Relaxed structures from a DFT study of an adlayer of atomic H on Ni/Si-terminated NiSi(111)

They can include metastable forms and reference structures, such as a clean host or a free molecule. Learned potentials proposed many of the starting structures, and made any amorphous part.

A slab (H9Ni42Si48), relaxed in rev-vdW-DF2 with the first 51 atoms held:
99
Lattice="12.2077 0 0 -3.6401 9.4845 0 0 0 22.5" pbc="T T F"
Si 10.925 0.632 6
Si 5.643 3.794 6
Si 0.36 6.955 6
Ni 10.224 2.833 6.214
Ni 4.942 5.995 6.214
Ni -0.341 9.156 6.214
Si 5.426 0.475 6.349
Si 0.144 3.637 6.349
Si 7.069 6.798 6.349
Si 1.746 1.488 6.425
Si 8.671 4.65 6.425
Si 3.389 7.811 6.425
Ni 3.874 2.291 6.56
Ni -1.409 5.453 6.56
Ni 5.516 8.614 6.56
Si 8.455 1.331 6.774
Si 3.172 4.492 6.774
Si -2.11 7.654 6.774
Ni 6.365 2.25 7.511
Ni 1.083 5.412 7.511
Ni 8.008 8.573 7.511
Ni -0.119 1.743 7.78
Ni 6.806 4.905 7.78
Ni 1.523 8.066 7.78
Si 9.998 2.662 8.517
Si 4.716 5.824 8.517
Si -0.567 8.985 8.517
Ni 2.372 1.702 8.731
Ni 9.297 4.863 8.731
Ni 4.015 8.025 8.731
Si 6.102 0.357 8.942
Si 4.499 2.505 8.866
Si 0.82 3.518 8.942
Si -0.783 5.667 8.866
Si 7.745 6.68 8.942
Si 6.142 8.828 8.866
Ni 8.229 1.16 9.077
Ni 2.947 4.321 9.077
Ni -2.336 7.483 9.077
Si 0.603 0.2 9.291
Si 7.528 3.361 9.291
Si 2.246 6.522 9.291
Ni 10.721 1.119 10.028
Ni 5.438 4.28 10.028
Ni 0.156 7.441 10.028
Ni 4.236 0.612 10.297
Ni -1.046 3.773 10.297
Ni 5.879 6.934 10.297
Si 2.147 1.531 11.033
Si 9.072 4.692 11.033
Si 3.789 7.854 11.033
Ni 1.441 3.763 11.207
Ni 6.693 0.559 11.312
Ni 8.365 6.902 11.283
Si 5.167 2.397 11.419
Si 3.586 4.534 11.431
Si -0.125 5.558 11.424
Si -1.699 7.685 11.412
Si 6.804 8.713 11.41
Si 8.843 1.358 11.452
Ni 7.312 3.172 11.55
Ni 2.037 6.316 11.542
Ni 0.391 0.041 11.634
Si -0.284 2.235 11.723
Si 6.621 5.382 11.74
Si 1.293 8.512 11.786
Ni -0.795 9.47 12.577
Ni 9.791 3.096 12.666
Ni 4.449 6.269 12.697
Ni 3.312 2.637 12.792
Ni -1.946 5.76 12.889
Ni 4.963 8.932 12.856
Si 1.292 3.362 13.524
Si 6.369 0.287 13.64
Ni 5.795 2.49 13.628
Ni 0.569 5.566 13.603
Ni 7.398 8.707 13.593
Si 8.17 6.477 13.652
Si 2.561 6.708 13.84
Ni -0.316 1.745 13.887
Si 7.885 3.333 13.876
Ni 6.417 4.994 13.887
Si -1.086 7.537 14.046
Ni 1.017 8.296 14.014
Si -2.705 9.294 13.996
Si 9.733 1.125 14.074
Si 4.298 4.255 14.104
H 4.122 9.189 14.248
Si 4.04 1.083 14.306
Si -1.082 4.055 14.286
Si 5.818 7.226 14.312
H 1.711 5.455 14.7
H 0.822 1.135 14.97
H -0.016 7.942 15.274
H 9.046 1.273 15.407
H 3.664 4.455 15.456
H 3.625 1.231 15.743
H -1.397 4.065 15.758
H 5.402 7.335 15.756

A slab (H9Ni42Si48), relaxed in rev-vdW-DF2 with the first 51 atoms held:
99
Lattice="12.2077 0 0 -3.6401 9.4845 0 0 0 22.5" pbc="T T F"
Si 10.925 0.632 6
Si 5.643 3.794 6
Si 0.36 6.955 6
Ni 10.224 2.833 6.214
Ni 4.942 5.995 6.214
Ni -0.341 9.156 6.214
Si 5.426 0.475 6.349
Si 0.144 3.637 6.349
Si 7.069 6.798 6.349
Si 1.746 1.488 6.425
Si 8.671 4.65 6.425
Si 3.389 7.811 6.425
Ni 3.874 2.291 6.56
Ni -1.409 5.453 6.56
Ni 5.516 8.614 6.56
Si 8.455 1.331 6.774
Si 3.172 4.492 6.774
Si -2.11 7.654 6.774
Ni 6.365 2.25 7.511
Ni 1.083 5.412 7.511
Ni 8.008 8.573 7.511
Ni -0.119 1.743 7.78
Ni 6.806 4.905 7.78
Ni 1.523 8.066 7.78
Si 9.998 2.662 8.517
Si 4.716 5.824 8.517
Si -0.567 8.985 8.517
Ni 2.372 1.702 8.731
Ni 9.297 4.863 8.731
Ni 4.015 8.025 8.731
Si 6.102 0.357 8.942
Si 4.499 2.505 8.866
Si 0.82 3.518 8.942
Si -0.783 5.667 8.866
Si 7.745 6.68 8.942
Si 6.142 8.828 8.866
Ni 8.229 1.16 9.077
Ni 2.947 4.321 9.077
Ni -2.336 7.483 9.077
Si 0.603 0.2 9.291
Si 7.528 3.361 9.291
Si 2.246 6.522 9.291
Ni 10.721 1.119 10.028
Ni 5.438 4.28 10.028
Ni 0.156 7.441 10.028
Ni 4.236 0.612 10.297
Ni -1.046 3.773 10.297
Ni 5.879 6.934 10.297
Si 2.147 1.531 11.033
Si 9.072 4.692 11.033
Si 3.789 7.854 11.033
Ni 1.444 3.759 11.225
Ni 6.711 0.577 11.274
Ni 8.382 6.91 11.258
Si 8.848 1.343 11.446
Si 5.192 2.387 11.426
Si 3.573 4.523 11.429
Si -1.684 7.671 11.443
Si 6.818 8.714 11.391
Si -0.082 5.546 11.476
Ni 0.404 0.047 11.626
Ni 7.342 3.188 11.572
Ni 2.053 6.357 11.612
Si -0.299 2.237 11.73
Si 6.642 5.402 11.713
Si 1.312 8.564 11.743
Ni -0.811 9.466 12.596
Ni 9.741 3.074 12.68
Ni 4.445 6.26 12.653
Ni 3.317 2.606 12.783
Ni 4.933 8.891 12.818
Ni -1.958 5.728 12.861
Ni 5.852 2.477 13.626
Si 1.312 3.432 13.557
Si 8.175 6.501 13.629
Ni 7.402 8.731 13.563
Si 6.534 0.238 13.659
Ni 0.549 5.688 13.727
Ni 6.398 5.021 13.837
Ni -0.351 1.782 13.899
Ni 1.043 8.272 13.887
Si 9.642 1.06 14.04
Si 2.717 6.862 14.024
Si -2.705 9.289 14.003
Si 7.921 3.403 14.077
Si 4.331 4.2 14.072
Si -1.05 7.488 14.057
Si 4.147 1.033 14.259
Si -1.105 4.059 14.251
Si 5.812 7.259 14.265
H 1.596 4.875 14.567
H 0.78 1.132 14.973
H 9.069 1.239 15.421
H 3.665 4.425 15.403
H 8.39 3.523 15.509
H 3.169 6.723 15.454
H 3.735 1.1 15.707
H -1.351 4.077 15.735
H 5.472 7.296 15.729

A slab (H9Ni42Si48), relaxed in rev-vdW-DF2 with the first 51 atoms held:
99
Lattice="12.2077 0 0 -3.6401 9.4845 0 0 0 22.5" pbc="T T F"
Si 10.925 0.632 6
Si 5.643 3.794 6
Si 0.36 6.955 6
Ni 10.224 2.833 6.214
Ni 4.942 5.995 6.214
Ni -0.341 9.156 6.214
Si 5.426 0.475 6.349
Si 0.144 3.637 6.349
Si 7.069 6.798 6.349
Si 1.746 1.488 6.425
Si 8.671 4.65 6.425
Si 3.389 7.811 6.425
Ni 3.874 2.291 6.56
Ni -1.409 5.453 6.56
Ni 5.516 8.614 6.56
Si 8.455 1.331 6.774
Si 3.172 4.492 6.774
Si -2.11 7.654 6.774
Ni 6.365 2.25 7.511
Ni 1.083 5.412 7.511
Ni 8.008 8.573 7.511
Ni -0.119 1.743 7.78
Ni 6.806 4.905 7.78
Ni 1.523 8.066 7.78
Si 9.998 2.662 8.517
Si 4.716 5.824 8.517
Si -0.567 8.985 8.517
Ni 2.372 1.702 8.731
Ni 9.297 4.863 8.731
Ni 4.015 8.025 8.731
Si 6.102 0.357 8.942
Si 4.499 2.505 8.866
Si 0.82 3.518 8.942
Si -0.783 5.667 8.866
Si 7.745 6.68 8.942
Si 6.142 8.828 8.866
Ni 8.229 1.16 9.077
Ni 2.947 4.321 9.077
Ni -2.336 7.483 9.077
Si 0.603 0.2 9.291
Si 7.528 3.361 9.291
Si 2.246 6.522 9.291
Ni 10.721 1.119 10.028
Ni 5.438 4.28 10.028
Ni 0.156 7.441 10.028
Ni 4.236 0.612 10.297
Ni -1.046 3.773 10.297
Ni 5.879 6.934 10.297
Si 2.147 1.531 11.033
Si 9.072 4.692 11.033
Si 3.789 7.854 11.033
Ni 1.44 3.757 11.207
Ni 8.371 6.916 11.248
Ni 6.694 0.563 11.318
Si 8.836 1.366 11.431
Si 5.158 2.399 11.403
Si 3.58 4.533 11.427
Si -0.132 5.553 11.434
Si -1.702 7.69 11.397
Si 6.794 8.722 11.42
Ni 2.025 6.31 11.524
Ni 0.385 0.051 11.632
Ni 7.302 3.216 11.598
Si -0.276 2.248 11.736
Si 6.627 5.404 11.736
Si 1.301 8.506 11.797
Ni -0.787 9.459 12.56
Ni 9.781 3.091 12.675
Ni 4.477 6.266 12.686
Ni 3.298 2.646 12.792
Ni -1.983 5.767 12.86
Ni 4.961 8.946 12.885
Si 6.364 0.263 13.649
Ni 5.733 2.449 13.608
Si 1.324 3.513 13.585
Ni 0.502 5.662 13.605
Si 8.183 6.563 13.601
Ni 7.399 8.747 13.603
Si 2.554 6.576 13.826
Ni -0.305 1.789 13.894
Si 7.847 3.074 13.917
Ni 6.489 4.933 13.885
Si -1.085 7.54 14.022
Ni 1.045 8.238 14.038
Si -2.687 9.329 13.979
Si 9.734 1.146 14.13
Si 4.289 4.28 14.103
Si 4.02 1.039 14.297
Si -1.073 4.082 14.27
Si 5.837 7.212 14.297
H 4.125 9.186 14.277
H 0.883 1.201 14.92
H 7.679 4.401 14.91
H -0.02 7.963 15.267
H 9.183 1.224 15.534
H 3.742 4.466 15.495
H 3.599 1.19 15.732
H -1.399 4.109 15.741
H 5.456 7.293 15.752

A slab (H9Ni42Si48), relaxed in rev-vdW-DF2 with the first 51 atoms held:
99
Lattice="12.2077 0 0 -3.6401 9.4845 0 0 0 22.5" pbc="T T F"
Si 10.925 0.632 6
Si 5.643 3.794 6
Si 0.36 6.955 6
Ni 10.224 2.833 6.214
Ni 4.942 5.995 6.214
Ni -0.341 9.156 6.214
Si 5.426 0.475 6.349
Si 0.144 3.637 6.349
Si 7.069 6.798 6.349
Si 1.746 1.488 6.425
Si 8.671 4.65 6.425
Si 3.389 7.811 6.425
Ni 3.874 2.291 6.56
Ni -1.409 5.453 6.56
Ni 5.516 8.614 6.56
Si 8.455 1.331 6.774
Si 3.172 4.492 6.774
Si -2.11 7.654 6.774
Ni 6.365 2.25 7.511
Ni 1.083 5.412 7.511
Ni 8.008 8.573 7.511
Ni -0.119 1.743 7.78
Ni 6.806 4.905 7.78
Ni 1.523 8.066 7.78
Si 9.998 2.662 8.517
Si 4.716 5.824 8.517
Si -0.567 8.985 8.517
Ni 2.372 1.702 8.731
Ni 9.297 4.863 8.731
Ni 4.015 8.025 8.731
Si 6.102 0.357 8.942
Si 4.499 2.505 8.866
Si 0.82 3.518 8.942
Si -0.783 5.667 8.866
Si 7.745 6.68 8.942
Si 6.142 8.828 8.866
Ni 8.229 1.16 9.077
Ni 2.947 4.321 9.077
Ni -2.336 7.483 9.077
Si 0.603 0.2 9.291
Si 7.528 3.361 9.291
Si 2.246 6.522 9.291
Ni 10.721 1.119 10.028
Ni 5.438 4.28 10.028
Ni 0.156 7.441 10.028
Ni 4.236 0.612 10.297
Ni -1.046 3.773 10.297
Ni 5.879 6.934 10.297
Si 2.147 1.531 11.033
Si 9.072 4.692 11.033
Si 3.789 7.854 11.033
Ni 6.715 0.598 11.221
Ni 1.435 3.752 11.215
Ni 8.361 6.909 11.264
Si 8.851 1.368 11.426
Si 3.566 4.52 11.409
Si -0.131 5.559 11.427
Si -1.708 7.695 11.431
Si 6.803 8.723 11.403
Si 5.174 2.393 11.455
Ni 0.386 0.052 11.589
Ni 7.33 3.197 11.583
Ni 2.016 6.377 11.585
Si -0.298 2.243 11.74
Si 6.618 5.402 11.736
Si 1.347 8.576 11.756
Ni 4.429 6.261 12.648
Ni 9.735 3.09 12.696
Ni -0.796 9.425 12.687
Ni 3.294 2.638 12.828
Ni 4.919 8.937 12.786
Ni -2.005 5.793 12.853
Si 6.576 0.391 13.591
Si 1.274 3.493 13.579
Ni 0.45 5.66 13.611
Si 8.148 6.552 13.646
Ni 7.382 8.771 13.587
Ni 5.816 2.566 13.654
Ni -0.433 1.825 13.9
Ni 6.359 5.075 13.867
Si 2.539 6.332 13.905
Ni 1.194 8.198 13.92
Si -2.737 9.424 13.915
Si 9.586 1.079 14.056
Si 7.91 3.488 14.067
Si 4.253 4.271 14.171
Si -1.003 7.456 14.172
Si 4.184 1.017 14.27
Si -1.124 4.12 14.273
Si 5.735 7.315 14.262
H 2.449 7.711 14.849
H 0.764 1.3 14.89
H 9.012 1.259 15.437
H 8.367 3.544 15.507
H 3.772 4.409 15.595
H -1.394 7.541 15.629
H 3.847 1.068 15.738
H -1.413 4.146 15.749
H 5.358 7.376 15.72

A slab (H12Ni42Si48), relaxed in rev-vdW-DF2 with the first 51 atoms held:
102
Lattice="12.2077 0 0 -3.6401 9.4845 0 0 0 22.5" pbc="T T F"
Si 10.925 0.632 6
Si 5.643 3.794 6
Si 0.36 6.955 6
Ni 10.224 2.833 6.214
Ni 4.942 5.995 6.214
Ni -0.341 9.156 6.214
Si 5.426 0.475 6.349
Si 0.144 3.637 6.349
Si 7.069 6.798 6.349
Si 1.746 1.488 6.425
Si 8.671 4.65 6.425
Si 3.389 7.811 6.425
Ni 3.874 2.291 6.56
Ni -1.409 5.453 6.56
Ni 5.516 8.614 6.56
Si 8.455 1.331 6.774
Si 3.172 4.492 6.774
Si -2.11 7.654 6.774
Ni 6.365 2.25 7.511
Ni 1.083 5.412 7.511
Ni 8.008 8.573 7.511
Ni -0.119 1.743 7.78
Ni 6.806 4.905 7.78
Ni 1.523 8.066 7.78
Si 9.998 2.662 8.517
Si 4.716 5.824 8.517
Si -0.567 8.985 8.517
Ni 2.372 1.702 8.731
Ni 9.297 4.863 8.731
Ni 4.015 8.025 8.731
Si 6.102 0.357 8.942
Si 4.499 2.505 8.866
Si 0.82 3.518 8.942
Si -0.783 5.667 8.866
Si 7.745 6.68 8.942
Si 6.142 8.828 8.866
Ni 8.229 1.16 9.077
Ni 2.947 4.321 9.077
Ni -2.336 7.483 9.077
Si 0.603 0.2 9.291
Si 7.528 3.361 9.291
Si 2.246 6.522 9.291
Ni 10.721 1.119 10.028
Ni 5.438 4.28 10.028
Ni 0.156 7.441 10.028
Ni 4.236 0.612 10.297
Ni -1.046 3.773 10.297
Ni 5.879 6.934 10.297
Si 2.147 1.531 11.033
Si 9.072 4.692 11.033
Si 3.789 7.854 11.033
Ni 1.442 3.749 11.225
Ni 6.686 0.58 11.314
Ni 8.381 6.904 11.252
Si 8.845 1.366 11.436
Si 5.184 2.396 11.421
Si 3.585 4.519 11.437
Si -0.135 5.564 11.429
Si -1.691 7.698 11.414
Si 6.804 8.714 11.394
Ni 2.038 6.313 11.545
Ni 0.389 0.034 11.616
Ni 7.349 3.182 11.582
Si -0.323 2.212 11.718
Si 6.629 5.394 11.737
Si 1.288 8.522 11.781
Ni -0.793 9.481 12.589
Ni 9.721 3.094 12.723
Ni 4.45 6.268 12.681
Ni 4.937 8.935 12.785
Ni 3.361 2.618 12.854
Ni -1.969 5.784 12.91
Si 1.106 3.394 13.461
Si 6.535 0.126 13.644
Ni 5.902 2.428 13.618
Ni 0.566 5.581 13.614
Si 8.157 6.583 13.616
Ni 7.376 8.759 13.59
Si 2.588 6.677 13.844
Ni -0.439 1.77 13.89
Ni 6.409 5.152 13.93
Si -1.107 7.572 14.047
Ni 1.037 8.253 14.014
Si -2.728 9.358 13.982
Si 9.602 1.066 14.081
Si 7.957 3.546 14.124
Si 4.429 4.296 14.142
H 2.413 2.817 14.2
Si 4.179 1 14.29
Si -1.154 4.102 14.314
Si 5.723 7.359 14.32
H 6.989 2.143 14.701
H 1.714 5.433 14.7
H 0.738 1.204 14.95
H 5.844 4.893 15.329
H -0.025 7.933 15.27
H 8.98 1.23 15.442
H 3.615 4.384 15.398
H 8.448 3.643 15.545
H 3.745 1.185 15.721
H 5.281 7.522 15.747
H -1.376 4.127 15.799

A slab (H12Ni42Si48), relaxed in rev-vdW-DF2 with the first 51 atoms held:
102
Lattice="12.2077 0 0 -3.6401 9.4845 0 0 0 22.5" pbc="T T F"
Si 10.925 0.632 6
Si 5.643 3.794 6
Si 0.36 6.955 6
Ni 10.224 2.833 6.214
Ni 4.942 5.995 6.214
Ni -0.341 9.156 6.214
Si 5.426 0.475 6.349
Si 0.144 3.637 6.349
Si 7.069 6.798 6.349
Si 1.746 1.488 6.425
Si 8.671 4.65 6.425
Si 3.389 7.811 6.425
Ni 3.874 2.291 6.56
Ni -1.409 5.453 6.56
Ni 5.516 8.614 6.56
Si 8.455 1.331 6.774
Si 3.172 4.492 6.774
Si -2.11 7.654 6.774
Ni 6.365 2.25 7.511
Ni 1.083 5.412 7.511
Ni 8.008 8.573 7.511
Ni -0.119 1.743 7.78
Ni 6.806 4.905 7.78
Ni 1.523 8.066 7.78
Si 9.998 2.662 8.517
Si 4.716 5.824 8.517
Si -0.567 8.985 8.517
Ni 2.372 1.702 8.731
Ni 9.297 4.863 8.731
Ni 4.015 8.025 8.731
Si 6.102 0.357 8.942
Si 4.499 2.505 8.866
Si 0.82 3.518 8.942
Si -0.783 5.667 8.866
Si 7.745 6.68 8.942
Si 6.142 8.828 8.866
Ni 8.229 1.16 9.077
Ni 2.947 4.321 9.077
Ni -2.336 7.483 9.077
Si 0.603 0.2 9.291
Si 7.528 3.361 9.291
Si 2.246 6.522 9.291
Ni 10.721 1.119 10.028
Ni 5.438 4.28 10.028
Ni 0.156 7.441 10.028
Ni 4.236 0.612 10.297
Ni -1.046 3.773 10.297
Ni 5.879 6.934 10.297
Si 2.147 1.531 11.033
Si 9.072 4.692 11.033
Si 3.789 7.854 11.033
Ni 6.721 0.579 11.253
Ni 1.438 3.74 11.254
Ni 8.364 6.902 11.254
Si 8.845 1.349 11.414
Si 3.562 4.51 11.414
Si -1.72 7.672 11.414
Si 5.184 2.398 11.478
Si -0.098 5.56 11.477
Si 6.827 8.722 11.477
Ni 0.426 0.038 11.652
Si -0.288 2.232 11.701
Ni 7.351 3.2 11.651
Si 6.637 5.394 11.701
Ni 2.069 6.361 11.652
Si 1.354 8.555 11.701
Ni 9.796 3.085 12.607
Ni 4.514 6.247 12.606
Ni -0.768 9.408 12.606
Ni 3.25 2.545 12.889
Ni -2.032 5.707 12.889
Ni 4.893 8.868 12.889
Si 6.527 0.323 13.614
Si 1.245 3.484 13.614
Si 8.17 6.645 13.613
Ni 5.785 2.539 13.68
Ni 0.503 5.699 13.68
Ni 7.428 8.861 13.68
Ni -0.566 1.887 13.849
Ni 6.36 5.048 13.849
Ni 1.077 8.21 13.85
Si 1.429 0.962 13.963
Si 9.498 1.151 14.015
Si 8.355 4.124 13.964
Si 4.215 4.313 14.015
Si 3.073 7.287 13.963
Si -1.067 7.474 14.015
Si 4.262 0.972 14.318
Si -1.021 4.133 14.317
Si 5.904 7.295 14.317
H 11.171 0.628 14.841
H 5.887 3.79 14.841
H 0.606 6.951 14.842
H 8.859 1.444 15.338
H 3.577 4.607 15.337
H -1.704 7.766 15.338
H 1.669 0.647 15.413
H 8.595 3.811 15.414
H 3.313 6.972 15.413
H 3.913 1.008 15.777
H -1.37 4.17 15.777
H 5.556 7.33 15.777

A slab (H12Ni42Si48), relaxed in rev-vdW-DF2 with the first 51 atoms held:
102
Lattice="12.2077 0 0 -3.6401 9.4845 0 0 0 22.5" pbc="T T F"
Si 10.925 0.632 6
Si 5.643 3.794 6
Si 0.36 6.955 6
Ni 10.224 2.833 6.214
Ni 4.942 5.995 6.214
Ni -0.341 9.156 6.214
Si 5.426 0.475 6.349
Si 0.144 3.637 6.349
Si 7.069 6.798 6.349
Si 1.746 1.488 6.425
Si 8.671 4.65 6.425
Si 3.389 7.811 6.425
Ni 3.874 2.291 6.56
Ni -1.409 5.453 6.56
Ni 5.516 8.614 6.56
Si 8.455 1.331 6.774
Si 3.172 4.492 6.774
Si -2.11 7.654 6.774
Ni 6.365 2.25 7.511
Ni 1.083 5.412 7.511
Ni 8.008 8.573 7.511
Ni -0.119 1.743 7.78
Ni 6.806 4.905 7.78
Ni 1.523 8.066 7.78
Si 9.998 2.662 8.517
Si 4.716 5.824 8.517
Si -0.567 8.985 8.517
Ni 2.372 1.702 8.731
Ni 9.297 4.863 8.731
Ni 4.015 8.025 8.731
Si 6.102 0.357 8.942
Si 4.499 2.505 8.866
Si 0.82 3.518 8.942
Si -0.783 5.667 8.866
Si 7.745 6.68 8.942
Si 6.142 8.828 8.866
Ni 8.229 1.16 9.077
Ni 2.947 4.321 9.077
Ni -2.336 7.483 9.077
Si 0.603 0.2 9.291
Si 7.528 3.361 9.291
Si 2.246 6.522 9.291
Ni 10.721 1.119 10.028
Ni 5.438 4.28 10.028
Ni 0.156 7.441 10.028
Ni 4.236 0.612 10.297
Ni -1.046 3.773 10.297
Ni 5.879 6.934 10.297
Si 2.147 1.531 11.033
Si 9.072 4.692 11.033
Si 3.789 7.854 11.033
Ni 1.441 3.757 11.193
Ni 6.7 0.566 11.327
Ni 8.352 6.901 11.336
Si 5.204 2.391 11.424
Si 3.584 4.505 11.42
Si -0.124 5.554 11.416
Si -1.702 7.661 11.419
Si 6.812 8.719 11.395
Si 8.845 1.359 11.454
Ni 2.044 6.303 11.537
Ni 0.404 0.03 11.622
Ni 7.346 3.187 11.592
Si -0.28 2.231 11.713
Si 6.618 5.38 11.698
Si 1.287 8.5 11.767
Ni -0.794 9.454 12.573
Ni 9.77 3.081 12.688
Ni 4.442 6.253 12.659
Ni 3.361 2.603 12.808
Ni 4.973 8.904 12.831
Ni -1.972 5.731 12.882
Si 1.326 3.348 13.507
Si 6.364 0.217 13.605
Ni 0.58 5.552 13.585
Ni 7.412 8.671 13.57
Ni 5.877 2.454 13.684
Ni 6.4 4.994 13.814
Si 2.573 6.669 13.838
Ni -0.281 1.721 13.868
Si 9.773 1.078 14.018
Si -1.073 7.5 14.024
Ni 1.023 8.264 14.002
Si -2.701 9.249 13.991
Si 8.015 3.518 14.112
Si 4.31 4.236 14.081
Si 8.253 6.48 14.057
H 4.119 9.188 14.234
Si 4.045 1.042 14.308
Si -1.043 4.032 14.262
Si 5.821 7.195 14.27
H 7.054 2.011 14.6
H 1.7 5.441 14.71
H 0.816 1.088 14.978
H 9.079 1.217 15.348
H -0.014 7.914 15.264
H 3.725 4.484 15.447
H 8.486 3.589 15.543
H 8.622 6.434 15.523
H 3.64 1.183 15.749
H -1.302 4.029 15.744
H 5.366 7.282 15.705

A slab (H12Ni42Si48), relaxed in rev-vdW-DF2 with the first 51 atoms held:
102
Lattice="12.2077 0 0 -3.6401 9.4845 0 0 0 22.5" pbc="T T F"
Si 10.925 0.632 6
Si 5.643 3.794 6
Si 0.36 6.955 6
Ni 10.224 2.833 6.214
Ni 4.942 5.995 6.214
Ni -0.341 9.156 6.214
Si 5.426 0.475 6.349
Si 0.144 3.637 6.349
Si 7.069 6.798 6.349
Si 1.746 1.488 6.425
Si 8.671 4.65 6.425
Si 3.389 7.811 6.425
Ni 3.874 2.291 6.56
Ni -1.409 5.453 6.56
Ni 5.516 8.614 6.56
Si 8.455 1.331 6.774
Si 3.172 4.492 6.774
Si -2.11 7.654 6.774
Ni 6.365 2.25 7.511
Ni 1.083 5.412 7.511
Ni 8.008 8.573 7.511
Ni -0.119 1.743 7.78
Ni 6.806 4.905 7.78
Ni 1.523 8.066 7.78
Si 9.998 2.662 8.517
Si 4.716 5.824 8.517
Si -0.567 8.985 8.517
Ni 2.372 1.702 8.731
Ni 9.297 4.863 8.731
Ni 4.015 8.025 8.731
Si 6.102 0.357 8.942
Si 4.499 2.505 8.866
Si 0.82 3.518 8.942
Si -0.783 5.667 8.866
Si 7.745 6.68 8.942
Si 6.142 8.828 8.866
Ni 8.229 1.16 9.077
Ni 2.947 4.321 9.077
Ni -2.336 7.483 9.077
Si 0.603 0.2 9.291
Si 7.528 3.361 9.291
Si 2.246 6.522 9.291
Ni 10.721 1.119 10.028
Ni 5.438 4.28 10.028
Ni 0.156 7.441 10.028
Ni 4.236 0.612 10.297
Ni -1.046 3.773 10.297
Ni 5.879 6.934 10.297
Si 2.147 1.531 11.033
Si 9.072 4.692 11.033
Si 3.789 7.854 11.033
Ni 6.718 0.574 11.237
Ni 1.442 3.741 11.253
Ni 8.359 6.902 11.276
Si 8.848 1.329 11.411
Si 3.562 4.524 11.412
Si -1.716 7.689 11.412
Si 5.171 2.393 11.478
Si -0.087 5.563 11.464
Si 6.828 8.718 11.474
Ni 0.432 0.042 11.636
Ni 7.333 3.174 11.62
Si -0.291 2.236 11.704
Si 6.633 5.387 11.714
Ni 2.066 6.37 11.654
Si 1.352 8.559 11.704
Ni 9.759 3.079 12.632
Ni 4.509 6.262 12.61
Ni -0.765 9.429 12.612
Ni -2.009 5.752 12.822
Ni 3.265 2.559 12.907
Ni 4.894 8.865 12.89
Si 6.547 0.366 13.595
Si 1.209 3.505 13.61
Si 8.171 6.526 13.648
Ni 5.827 2.59 13.706
Ni 0.469 5.705 13.684
Ni 7.481 8.812 13.653
Ni -0.561 1.881 13.847
Ni 6.335 5.067 13.877
Ni 1.084 8.227 13.852
Si 1.469 1.019 13.981
Si 9.539 1.085 14.042
Si 8.045 3.682 13.971
Si 4.165 4.363 14.013
Si 3.101 7.34 13.975
Si -1.07 7.49 14.007
Si 4.28 0.986 14.32
Si -1.116 4.154 14.281
Si 5.937 7.312 14.33
H 11.246 0.576 14.806
H 0.603 6.964 14.84
H 5.759 3.842 14.88
H 3.512 4.649 15.329
H -1.73 7.79 15.317
H 1.699 0.706 15.433
H 8.964 1.302 15.409
H 8.438 3.555 15.418
H 3.332 7.026 15.426
H -1.486 4.18 15.737
H 3.958 1.029 15.785
H 5.564 7.376 15.783

A slab (H15Ni42Si48), relaxed in rev-vdW-DF2 with the first 51 atoms held:
105
Lattice="12.2077 0 0 -3.6401 9.4845 0 0 0 22.5" pbc="T T F"
Si 10.925 0.632 6
Si 5.643 3.794 6
Si 0.36 6.955 6
Ni 10.224 2.833 6.214
Ni 4.942 5.995 6.214
Ni -0.341 9.156 6.214
Si 5.426 0.475 6.349
Si 0.144 3.637 6.349
Si 7.069 6.798 6.349
Si 1.746 1.488 6.425
Si 8.671 4.65 6.425
Si 3.389 7.811 6.425
Ni 3.874 2.291 6.56
Ni -1.409 5.453 6.56
Ni 5.516 8.614 6.56
Si 8.455 1.331 6.774
Si 3.172 4.492 6.774
Si -2.11 7.654 6.774
Ni 6.365 2.25 7.511
Ni 1.083 5.412 7.511
Ni 8.008 8.573 7.511
Ni -0.119 1.743 7.78
Ni 6.806 4.905 7.78
Ni 1.523 8.066 7.78
Si 9.998 2.662 8.517
Si 4.716 5.824 8.517
Si -0.567 8.985 8.517
Ni 2.372 1.702 8.731
Ni 9.297 4.863 8.731
Ni 4.015 8.025 8.731
Si 6.102 0.357 8.942
Si 4.499 2.505 8.866
Si 0.82 3.518 8.942
Si -0.783 5.667 8.866
Si 7.745 6.68 8.942
Si 6.142 8.828 8.866
Ni 8.229 1.16 9.077
Ni 2.947 4.321 9.077
Ni -2.336 7.483 9.077
Si 0.603 0.2 9.291
Si 7.528 3.361 9.291
Si 2.246 6.522 9.291
Ni 10.721 1.119 10.028
Ni 5.438 4.28 10.028
Ni 0.156 7.441 10.028
Ni 4.236 0.612 10.297
Ni -1.046 3.773 10.297
Ni 5.879 6.934 10.297
Si 2.147 1.531 11.033
Si 9.072 4.692 11.033
Si 3.789 7.854 11.033
Ni 8.368 6.927 11.2
Ni 6.733 0.566 11.257
Ni 1.445 3.743 11.299
Si 8.866 1.354 11.414
Si 5.162 2.394 11.421
Si -0.08 5.557 11.398
Si -1.696 7.694 11.413
Si 6.811 8.716 11.444
Si 3.579 4.539 11.451
Ni 0.414 0.006 11.567
Ni 2.058 6.342 11.567
Si -0.325 2.2 11.729
Ni 7.317 3.195 11.696
Si 6.624 5.404 11.72
Si 1.289 8.532 11.726
Ni 9.8 3.149 12.542
Ni 4.452 6.29 12.683
Ni -0.897 9.437 12.715
Ni -1.905 5.769 12.778
Ni 3.343 2.6 12.873
Ni 5.018 8.889 12.952
Si 6.398 0.162 13.502
Si 8.29 6.526 13.499
Si 1.11 3.386 13.565
Ni 0.597 5.616 13.643
Ni 7.555 8.743 13.635
Ni 5.796 2.378 13.695
Ni -0.59 1.987 13.931
Ni 6.713 4.865 13.854
Ni 1.046 8.237 13.92
Si 7.953 2.93 14.029
Si 4.505 4.316 14.003
Si 0.966 0.373 14.135
Si 9.577 1.229 14.052
Si 2.663 6.68 14.117
Si -0.996 7.402 14.094
H 2.514 2.927 14.26
Si -1.227 4.214 14.281
Si 5.952 7.124 14.251
H 4.066 9.103 14.296
Si 4.097 0.934 14.366
H 1.732 5.216 14.637
H 8.475 8.603 14.872
H 7.867 4.194 15.02
H 5.872 2.273 15.18
H 10.703 1.712 15.257
H 3.858 4.476 15.354
H -1.674 7.543 15.426
H 0.832 8.175 15.407
H 1.511 0.507 15.537
H 3.189 6.794 15.523
H -1.63 4.371 15.72
H 5.676 7.124 15.731
H 3.716 1.165 15.793
